Relaxed crystal structures

La2ICl2 (C2/m), relaxed in r2SCAN+rVV10:
{"group": "C2/m", "cell": {"a": 15.99, "b": 4.254, "c": 10.769, "beta": 115.56}, "sites": [["La", "4i", 0.0949, 0, 0.95], ["La", "4i", 0.6427, 0, 0.3001], ["Cl", "4i", 0.7257, 0, 0.1116], ["I", "4i", 0.4415, 0, 0.2955], ["Cl", "4i", 0.1626, 0, 0.505]]}

Sc2ICl2 (C2/m), relaxed in r2SCAN+rVV10:
{"group": "C2/m", "cell": {"a": 16.419, "b": 3.652, "c": 10.139, "beta": 122.17}, "sites": [["Sc", "4i", 0.0763, 0, 0.9659], ["Sc", "4i", 0.6307, 0, 0.2901], ["Cl", "4i", 0.7054, 0, 0.1267], ["I", "4i", 0.4475, 0, 0.2772], ["Cl", "4i", 0.1691, 0, 0.5006]]}

Sc4I3Cl3 (Cm), relaxed in r2SCAN+rVV10:
{"group": "Cm", "cell": {"a": 17.531, "b": 3.694, "c": 9.786, "beta": 112.16}, "sites": [["Sc", "2a", 0.0718, 0, 0.9673], ["Sc", "2a", 0.9226, 0, 0.0427], ["Sc", "2a", 0.5847, 0, 0.2657], ["Sc", "2a", 0.4113, 0, 0.7521], ["I", "2a", 0.7074, 0, 0.1403], ["Cl", "2a", 0.316, 0, 0.8881], ["I", "2a", 0.4264, 0, 0.2836], ["I", "2a", 0.5691, 0, 0.7272], ["Cl", "2a", 0.1457, 0, 0.45], ["Cl", "2a", 0.8468, 0, 0.5694]]}
